Relaxed structures from a DFT study of Zn on Ir's site at the 1/2⟨110⟩ 60° dislocation in Ir (Fm-3m)

They can include metastable forms and reference structures, such as a clean host or a free molecule. Learned potentials proposed many of the starting structures, and made any amorphous part.

The defect in the dipole's cell (Ir629Zn), relaxed in PBEsol with the first 420 atoms held:
630
Lattice="41.2196 0 -0.6772 1.2199 26.5685 0.7014 0 0 8.1259" pbc="T T T"
Ir 29.19 1.041 -0.292
Ir 24.336 1.26 -0.314
Ir 35.643 3.057 -0.193
Ir 30.854 3.17 -0.224
Ir 26.027 3.374 -0.24
Ir 32.51 5.323 -0.163
Ir 27.737 5.492 -0.171
Ir 22.82 5.698 -0.175
Ir 40.429 3.069 -0.131
Ir 37.247 5.254 -0.142
Ir 34.148 7.5 -0.118
Ir 38.822 7.468 -0.115
Ir 29.502 7.641 -0.119
Ir 24.94 7.872 -0.109
Ir 20.484 8.04 -0.073
Ir 26.536 10.019 -0.053
Ir 16.011 7.983 0.024
Ir 21.998 10.23 -0.01
Ir 28.119 12.183 -0.007
Ir 23.564 12.403 0.025
Ir 17.475 10.246 0.074
Ir 19.005 12.484 0.07
Ir 25.146 14.57 0.064
Ir 15.953 14.682 0.139
Ir 20.551 14.695 0.09
Ir 22.118 16.889 0.12
Ir 12.946 10.178 0.213
Ir 14.444 12.432 0.158
Ir 11.351 14.57 0.23
Ir 23.715 19.074 0.159
Ir 25.382 21.24 0.206
Ir 11.497 7.925 0.259
Ir 9.859 12.287 0.304
Ir 27.056 23.379 0.269
Ir 28.732 25.497 0.338
Ir 23.893 25.694 0.313
Ir 8.376 9.992 0.387
Ir 5.27 12.09 0.448
Ir 6.76 14.384 0.36
Ir 2.274 7.549 0.544
Ir 6.922 7.704 0.468
Ir 3.773 9.811 0.503
Ir 2.463 0.949 0.604
Ir 3.997 3.19 0.607
Ir 0.762 5.301 0.563
Ir 5.506 5.436 0.586
Ir 7.292 1.122 0.678
Ir 8.803 3.365 0.669
Ir 10.305 5.602 0.677
Ir 12.145 1.304 0.775
Ir 17.028 1.386 0.948
Ir 13.699 3.519 0.879
Ir 21.9 1.357 1.022
Ir 18.641 3.585 1.041
Ir 26.766 1.15 1.052
Ir 33.252 3.097 1.143
Ir 28.447 3.265 1.122
Ir 23.597 3.489 1.104
Ir 15.245 5.711 1.092
Ir 38.034 3.048 1.187
Ir 34.88 5.274 1.2
Ir 39.614 5.263 1.228
Ir 30.131 5.398 1.186
Ir 25.317 5.599 1.183
Ir 20.22 5.746 1.175
Ir 36.484 7.469 1.239
Ir 41.159 7.496 1.235
Ir 31.819 7.558 1.235
Ir 27.206 7.746 1.238
Ir 18.258 8.008 1.315
Ir 22.705 7.995 1.259
Ir 28.818 9.905 1.289
Ir 24.265 10.141 1.319
Ir 19.733 10.259 1.379
Ir 25.842 12.299 1.363
Ir 21.284 12.469 1.398
Ir 22.851 14.649 1.43
Ir 6.988 25.452 1.382
Ir 13.752 7.978 1.495
Ir 15.216 10.219 1.49
Ir 16.726 12.467 1.462
Ir 13.652 14.636 1.533
Ir 18.251 14.704 1.465
Ir 24.428 16.827 1.468
Ir 15.171 16.891 1.512
Ir 19.802 16.921 1.481
Ir 12.038 19.034 1.535
Ir 26.037 19 1.513
Ir 16.707 19.131 1.51
Ir 21.382 19.122 1.511
Ir 8.789 21.141 1.481
Ir 13.537 21.285 1.504
Ir 18.272 21.353 1.531
Ir 10.291 23.387 1.456
Ir 15.081 23.522 1.514
Ir 11.82 25.629 1.454
Ir 12.154 12.372 1.579
Ir 9.054 14.484 1.645
Ir 10.546 16.768 1.584
Ir 7.398 18.868 1.626
Ir 23.007 21.306 1.554
Ir 24.653 23.467 1.613
Ir 19.867 23.557 1.579
Ir 16.652 25.742 1.564
Ir 21.483 25.749 1.647
Ir 9.222 7.81 1.74
Ir 10.664 10.097 1.656
Ir 7.565 12.187 1.735
Ir 26.309 25.604 1.682
Ir 6.079 9.893 1.807
Ir 1.602 3.119 1.934
Ir 3.131 5.362 1.928
Ir 4.603 7.618 1.871
Ir 4.875 1.031 1.997
Ir 6.399 3.274 1.99
Ir 7.892 5.521 1.958
Ir 9.719 1.218 2.072
Ir 11.224 3.461 2.081
Ir 14.583 1.353 2.225
Ir 19.468 1.397 2.347
Ir 16.165 3.555 2.34
Ir 12.782 5.647 2.277
Ir 29.19 1.041 2.416
Ir 24.336 1.26 2.395
Ir 21.138 3.581 2.435
Ir 35.643 3.057 2.515
Ir 30.854 3.17 2.485
Ir 26.027 3.374 2.469
Ir 32.51 5.323 2.546
Ir 27.737 5.492 2.538
Ir 17.706 5.741 2.507
Ir 22.82 5.698 2.534
Ir 40.429 3.069 2.577
Ir 37.247 5.254 2.567
Ir 34.148 7.5 2.59
Ir 38.822 7.468 2.594
Ir 29.502 7.641 2.589
Ir 24.94 7.872 2.6
Ir 20.484 8.04 2.636
Ir 16.011 7.983 2.732
Ir 26.536 10.019 2.656
Ir 21.998 10.23 2.698
Ir 28.119 12.183 2.702
Ir 23.564 12.403 2.733
Ir 17.475 10.246 2.783
Ir 19.005 12.484 2.778
Ir 25.146 14.57 2.772
Ir 15.953 14.682 2.848
Ir 20.551 14.695 2.799
Ir 17.486 16.921 2.847
Ir 22.118 16.889 2.828
Ir 11.166 21.22 2.848
Ir 7.888 23.301 2.78
Ir 12.688 23.464 2.837
Ir 9.407 25.544 2.772
Ir 12.946 10.178 2.922
Ir 14.444 12.432 2.867
Ir 11.351 14.57 2.938
Ir 12.857 16.839 2.896
Ir 9.711 18.96 2.923
Ir 14.371 19.093 2.871
Ir 19.045 19.142 2.863
Ir 23.715 19.074 2.867
Ir 25.382 21.24 2.915
Ir 15.905 21.333 2.87
Ir 20.639 21.343 2.898
Ir 17.475 23.554 2.904
Ir 14.233 25.7 2.857
Ir 11.497 7.925 2.968
Ir 9.859 12.287 3.013
Ir 8.244 16.68 2.993
Ir 27.056 23.379 2.977
Ir 22.258 23.529 2.953
Ir 28.732 25.497 3.046
Ir 23.893 25.694 3.022
Ir 19.07 25.762 2.969
Ir 8.376 9.992 3.096
Ir 6.76 14.384 3.069
Ir 6.922 7.704 3.177
Ir 3.773 9.811 3.212
Ir 5.27 12.09 3.156
Ir 2.463 0.949 3.312
Ir 3.997 3.19 3.316
Ir 0.762 5.301 3.272
Ir 5.506 5.436 3.295
Ir 2.274 7.549 3.253
Ir 7.292 1.122 3.386
Ir 8.803 3.365 3.377
Ir 10.305 5.602 3.386
Ir 12.145 1.304 3.484
Ir 13.699 3.519 3.587
Ir 17.028 1.386 3.657
Ir 21.9 1.357 3.731
Ir 18.641 3.585 3.749
Ir 26.766 1.15 3.761
Ir 28.447 3.265 3.831
Ir 23.597 3.489 3.813
Ir 15.245 5.711 3.801
Ir 38.034 3.048 3.895
Ir 33.252 3.097 3.852
Ir 34.88 5.274 3.908
Ir 39.614 5.263 3.937
Ir 30.131 5.398 3.894
Ir 25.317 5.599 3.892
Ir 20.22 5.746 3.883
Ir 36.484 7.469 3.947
Ir 41.159 7.496 3.944
Ir 31.819 7.558 3.943
Ir 27.206 7.746 3.947
Ir 18.258 8.008 4.023
Ir 22.705 7.995 3.968
Ir 28.818 9.905 3.998
Ir 24.265 10.141 4.028
Ir 19.733 10.259 4.088
Ir 25.842 12.299 4.071
Ir 21.284 12.469 4.106
Ir 22.851 14.649 4.139
Ir 6.988 25.452 4.091
Ir 13.752 7.978 4.203
Ir 15.216 10.219 4.199
Ir 16.726 12.467 4.17
Ir 13.652 14.636 4.241
Ir 18.251 14.704 4.174
Ir 24.428 16.827 4.177
Ir 15.171 16.891 4.221
Ir 19.802 16.921 4.19
Ir 12.038 19.034 4.244
Ir 26.037 19 4.222
Ir 16.707 19.132 4.218
Ir 21.382 19.122 4.219
Ir 8.789 21.141 4.19
Ir 13.537 21.285 4.213
Ir 18.272 21.353 4.239
Ir 10.291 23.387 4.164
Ir 15.081 23.522 4.222
Ir 11.82 25.629 4.163
Ir 12.154 12.372 4.288
Ir 10.546 16.768 4.292
Ir 7.398 18.868 4.335
Ir 23.007 21.306 4.263
Ir 24.653 23.467 4.322
Ir 19.867 23.557 4.287
Ir 16.652 25.742 4.273
Ir 9.222 7.81 4.449
Ir 10.664 10.097 4.365
Ir 7.565 12.187 4.444
Ir 9.054 14.484 4.353
Ir 26.309 25.604 4.39
Ir 21.483 25.749 4.355
Ir 6.079 9.893 4.516
Ir 1.602 3.119 4.642
Ir 3.131 5.362 4.637
Ir 4.603 7.618 4.579
Ir 4.875 1.031 4.705
Ir 6.399 3.274 4.699
Ir 7.892 5.521 4.667
Ir 9.719 1.218 4.78
Ir 11.224 3.461 4.79
Ir 14.583 1.353 4.933
Ir 16.165 3.555 5.048
Ir 12.782 5.647 4.985
Ir 29.19 1.041 5.125
Ir 24.336 1.26 5.103
Ir 19.468 1.397 5.056
Ir 21.138 3.581 5.144
Ir 35.643 3.057 5.224
Ir 30.854 3.17 5.194
Ir 26.027 3.374 5.178
Ir 27.737 5.492 5.246
Ir 17.706 5.741 5.216
Ir 22.82 5.698 5.243
Ir 40.429 3.069 5.286
Ir 32.51 5.323 5.254
Ir 37.247 5.254 5.275
Ir 34.148 7.5 5.299
Ir 38.822 7.468 5.302
Ir 29.502 7.641 5.298
Ir 24.94 7.872 5.308
Ir 20.484 8.04 5.344
Ir 16.011 7.983 5.441
Ir 26.536 10.019 5.365
Ir 21.998 10.23 5.407
Ir 28.119 12.183 5.411
Ir 23.564 12.403 5.442
Ir 17.475 10.246 5.492
Ir 19.005 12.484 5.487
Ir 25.146 14.57 5.481
Ir 20.551 14.695 5.508
Ir 22.118 16.889 5.537
Ir 7.888 23.301 5.489
Ir 12.688 23.464 5.546
Ir 9.407 25.544 5.481
Ir 12.946 10.178 5.63
Ir 14.444 12.432 5.576
Ir 11.351 14.57 5.647
Ir 15.953 14.682 5.556
Ir 12.857 16.839 5.605
Ir 17.486 16.921 5.556
Ir 9.711 18.96 5.631
Ir 14.371 19.093 5.58
Ir 19.045 19.142 5.572
Ir 23.715 19.074 5.576
Ir 11.166 21.22 5.557
Ir 25.382 21.24 5.623
Ir 15.905 21.333 5.579
Ir 20.639 21.343 5.607
Ir 17.475 23.554 5.613
Ir 14.233 25.7 5.565
Ir 11.497 7.925 5.676
Ir 9.859 12.287 5.722
Ir 8.244 16.68 5.702
Ir 27.056 23.379 5.686
Ir 22.258 23.529 5.662
Ir 23.893 25.694 5.73
Ir 19.07 25.762 5.678
Ir 8.376 9.992 5.804
Ir 6.76 14.384 5.778
Ir 28.732 25.497 5.755
Ir 6.922 7.704 5.885
Ir 3.773 9.811 5.921
Ir 5.27 12.09 5.865
Ir 2.463 0.949 6.021
Ir 3.997 3.19 6.024
Ir 0.762 5.301 5.981
Ir 5.506 5.436 6.003
Ir 2.274 7.549 5.961
Ir 7.292 1.122 6.095
Ir 8.803 3.365 6.086
Ir 10.305 5.602 6.094
Ir 12.145 1.304 6.192
Ir 13.699 3.519 6.296
Ir 17.028 1.386 6.366
Ir 21.9 1.357 6.439
Ir 26.766 1.15 6.47
Ir 28.447 3.265 6.539
Ir 23.597 3.489 6.521
Ir 18.641 3.585 6.458
Ir 15.245 5.711 6.509
Ir 38.034 3.048 6.604
Ir 33.252 3.097 6.561
Ir 34.88 5.274 6.617
Ir 39.614 5.263 6.645
Ir 30.131 5.398 6.603
Ir 25.317 5.599 6.6
Ir 20.22 5.746 6.592
Ir 36.484 7.469 6.656
Ir 41.159 7.496 6.652
Ir 31.819 7.558 6.652
Ir 27.206 7.746 6.655
Ir 18.258 8.008 6.732
Ir 22.705 7.995 6.677
Ir 28.818 9.905 6.707
Ir 24.265 10.141 6.737
Ir 19.733 10.259 6.796
Ir 25.842 12.299 6.78
Ir 21.284 12.469 6.815
Ir 22.851 14.649 6.848
Ir 6.988 25.452 6.799
Ir 13.752 7.978 6.912
Ir 15.216 10.219 6.908
Ir 16.726 12.467 6.879
Ir 18.251 14.704 6.882
Ir 24.428 16.827 6.886
Ir 15.171 16.891 6.929
Ir 19.802 16.921 6.899
Ir 26.037 19 6.931
Ir 16.707 19.132 6.927
Ir 21.382 19.122 6.928
Ir 8.789 21.141 6.899
Ir 13.537 21.285 6.922
Ir 18.272 21.353 6.948
Ir 10.291 23.387 6.873
Ir 15.081 23.522 6.931
Ir 11.82 25.629 6.871
Ir 12.154 12.372 6.997
Ir 13.652 14.636 6.95
Ir 10.546 16.768 7.001
Ir 7.398 18.868 7.043
Ir 12.038 19.034 6.952
Ir 23.007 21.306 6.971
Ir 24.653 23.467 7.03
Ir 19.867 23.557 6.996
Ir 16.652 25.742 6.982
Ir 10.664 10.097 7.074
Ir 9.054 14.484 7.062
Ir 26.309 25.604 7.099
Ir 21.483 25.749 7.064
Ir 9.222 7.81 7.158
Ir 6.079 9.893 7.224
Ir 7.565 12.187 7.153
Ir 3.131 5.362 7.346
Ir 4.603 7.618 7.288
Ir 4.875 1.031 7.414
Ir 1.602 3.119 7.351
Ir 6.399 3.274 7.407
Ir 7.892 5.521 7.376
Ir 9.719 1.218 7.489
Ir 11.224 3.461 7.498
Ir 14.583 1.353 7.642
Ir 12.782 5.647 7.694
Ir 19.468 1.397 7.765
Ir 16.165 3.555 7.757
Ir 21.138 3.581 7.852
Ir 17.706 5.741 7.925
Ir 7.888 23.301 8.198
Ir 9.407 25.544 8.19
Ir 12.857 16.839 8.313
Ir 17.486 16.921 8.265
Ir 9.711 18.96 8.34
Ir 14.371 19.093 8.289
Ir 19.045 19.142 8.28
Ir 11.166 21.22 8.266
Ir 15.905 21.333 8.287
Ir 20.639 21.343 8.316
Ir 12.688 23.464 8.254
Ir 17.475 23.554 8.321
Ir 14.233 25.7 8.274
Ir 8.244 16.68 8.411
Ir 22.258 23.529 8.371
Ir 19.07 25.762 8.387
Ir 34.021 0.872 -0.26
Ir 38.847 0.854 -0.191
Ir 35.734 9.692 -0.086
Ir 40.367 9.699 -0.111
Ir 31.114 9.811 -0.073
Ir 37.291 11.903 -0.064
Ir 38.824 14.13 -0.057
Ir 40.324 16.387 -0.075
Ir 41.791 18.633 -0.054
Ir 32.695 11.991 -0.032
Ir 34.265 14.147 0.002
Ir 29.711 14.355 0.037
Ir 35.825 16.319 0.026
Ir 31.296 16.516 0.081
Ir 26.729 16.742 0.108
Zn 37.305 18.611 0.104
Ir 32.891 18.657 0.137
Ir 28.345 18.903 0.157
Ir 35.209 20.865 0.218
Ir 30.177 21.05 0.212
Ir 40.224 20.878 0.267
Ir 36.833 22.998 0.338
Ir 31.899 23.16 0.285
Ir 3.661 16.477 0.443
Ir 38.457 25.213 0.428
Ir 33.595 25.281 0.365
Ir 2.171 14.212 0.515
Ir 41.778 23.069 0.462
Ir 0.67 11.953 0.551
Ir 36.43 0.846 1.12
Ir 31.609 0.943 1.074
Ir 33.419 9.736 1.275
Ir 38.051 9.681 1.259
Ir 34.99 11.918 1.309
Ir 39.591 11.908 1.262
Ir 30.401 12.074 1.334
Ir 36.547 14.12 1.333
Ir 41.102 14.161 1.252
Ir 38.073 16.346 1.331
Ir 2.132 25.277 1.274
Ir 31.987 14.242 1.375
Ir 27.432 14.468 1.406
Ir 33.565 16.406 1.412
Ir 39.517 18.619 1.379
Ir 3.976 20.984 1.355
Ir 5.482 23.21 1.392
Ir 29.018 16.634 1.451
Ir 35.114 18.571 1.48
Ir 30.626 18.787 1.504
Ir 32.633 20.94 1.569
Ir 37.789 20.866 1.606
Ir 27.769 21.152 1.564
Ir 29.472 23.274 1.631
Ir 5.948 16.579 1.71
Ir 34.345 23.048 1.658
Ir 39.325 23.049 1.74
Ir 36.027 25.217 1.747
Ir 31.159 25.387 1.703
Ir 4.465 14.288 1.793
Ir 2.835 18.653 1.848
Ir 40.909 25.242 1.843
Ir 0.049 0.885 1.905
Ir 1.461 9.747 1.894
Ir 2.971 12.012 1.859
Ir 1.379 16.412 1.883
Ir 34.02 0.873 2.449
Ir 1.477 20.937 2.42
Ir 38.848 0.855 2.518
Ir 35.734 9.692 2.623
Ir 40.367 9.703 2.6
Ir 31.113 9.811 2.636
Ir 37.291 11.893 2.644
Ir 40.332 16.384 2.633
Ir 41.794 18.626 2.636
Ir 32.692 11.983 2.677
Ir 38.826 14.126 2.652
Ir 34.266 14.156 2.709
Ir 29.711 14.352 2.745
Ir 35.829 16.356 2.73
Ir 3.047 23.113 2.672
Ir 4.559 25.355 2.695
Ir 31.292 16.51 2.789
Ir 26.73 16.742 2.817
Ir 32.873 18.648 2.836
Ir 37.302 18.589 2.838
Ir 6.395 21.055 2.811
Ir 28.349 18.904 2.867
Ir 35.222 20.869 2.925
Ir 30.173 21.048 2.92
Ir 40.23 20.883 2.977
Ir 36.83 23.013 3.049
Ir 31.898 23.159 2.994
Ir 5.101 18.755 3.077
Ir 38.462 25.215 3.135
Ir 33.594 25.282 3.073
Ir 2.171 14.214 3.222
Ir 3.661 16.479 3.152
Ir 41.776 23.073 3.171
Ir 0.671 11.952 3.26
Ir 36.43 0.847 3.829
Ir 31.608 0.942 3.783
Ir 33.42 9.736 3.984
Ir 38.052 9.678 3.967
Ir 34.991 11.923 4.017
Ir 39.587 11.926 3.971
Ir 30.401 12.074 4.043
Ir 36.546 14.118 4.041
Ir 41.106 14.162 3.96
Ir 38.086 16.344 4.042
Ir 2.131 25.276 3.983
Ir 31.988 14.241 4.084
Ir 27.433 14.468 4.114
Ir 33.56 16.403 4.123
Ir 39.551 18.617 4.098
Ir 3.972 20.98 4.064
Ir 5.48 23.209 4.1
Ir 29.019 16.637 4.16
Ir 35.083 18.575 4.188
Ir 30.649 18.789 4.217
Ir 32.636 20.938 4.274
Ir 37.767 20.858 4.315
Ir 27.768 21.152 4.273
Ir 29.471 23.274 4.34
Ir 5.947 16.579 4.419
Ir 39.317 23.045 4.449
Ir 34.337 23.051 4.365
Ir 31.158 25.387 4.412
Ir 4.465 14.288 4.502
Ir 36.028 25.213 4.455
Ir 0.049 0.886 4.614
Ir 1.462 9.748 4.603
Ir 2.971 12.012 4.568
Ir 1.382 16.409 4.591
Ir 2.813 18.655 4.565
Ir 40.907 25.242 4.554
Ir 1.468 20.938 5.126
Ir 34.02 0.874 5.158
Ir 38.849 0.855 5.227
Ir 35.734 9.692 5.332
Ir 40.366 9.703 5.305
Ir 31.114 9.811 5.345
Ir 40.338 16.381 5.339
Ir 37.291 11.895 5.353
Ir 32.692 11.982 5.384
Ir 38.827 14.121 5.357
Ir 34.265 14.154 5.42
Ir 41.797 18.631 5.366
Ir 3.045 23.111 5.381
Ir 4.557 25.354 5.404
Ir 29.711 14.353 5.454
Ir 35.827 16.354 5.452
Ir 31.292 16.512 5.5
Ir 26.73 16.742 5.525
Ir 37.316 18.553 5.466
Ir 6.395 21.055 5.519
Ir 32.879 18.655 5.576
Ir 28.348 18.904 5.574
Ir 35.206 20.873 5.637
Ir 30.177 21.049 5.628
Ir 40.216 20.881 5.687
Ir 31.899 23.16 5.702
Ir 5.099 18.758 5.783
Ir 36.827 23.016 5.76
Ir 38.46 25.213 5.844
Ir 33.594 25.283 5.781
Ir 2.17 14.213 5.933
Ir 3.661 16.479 5.859
Ir 41.772 23.07 5.879
Ir 0.67 11.953 5.969
Ir 36.431 0.846 6.537
Ir 31.609 0.942 6.492
Ir 33.419 9.736 6.693
Ir 38.051 9.682 6.677
Ir 34.992 11.919 6.724
Ir 39.591 11.91 6.683
Ir 36.548 14.12 6.747
Ir 41.102 14.162 6.671
Ir 38.083 16.346 6.748
Ir 2.129 25.275 6.692
Ir 30.402 12.075 6.752
Ir 31.987 14.243 6.791
Ir 27.432 14.468 6.823
Ir 33.565 16.406 6.834
Ir 39.525 18.622 6.825
Ir 3.978 20.984 6.774
Ir 5.483 23.21 6.809
Ir 29.018 16.635 6.869
Ir 35.135 18.565 6.899
Ir 30.625 18.787 6.926
Ir 37.747 20.849 7.015
Ir 32.638 20.943 6.984
Ir 27.771 21.152 6.981
Ir 29.471 23.274 7.048
Ir 5.947 16.579 7.127
Ir 34.344 23.054 7.075
Ir 31.159 25.386 7.12
Ir 4.465 14.288 7.21
Ir 39.309 23.042 7.159
Ir 36.027 25.218 7.166
Ir 0.046 0.884 7.322
Ir 1.461 9.747 7.311
Ir 2.971 12.012 7.276
Ir 1.38 16.412 7.302
Ir 2.834 18.654 7.27
Ir 40.901 25.236 7.262
Ir 1.472 20.935 7.833
Ir 3.046 23.112 8.089
Ir 4.558 25.355 8.112
Ir 6.396 21.054 8.228
Ir 5.101 18.756 8.495
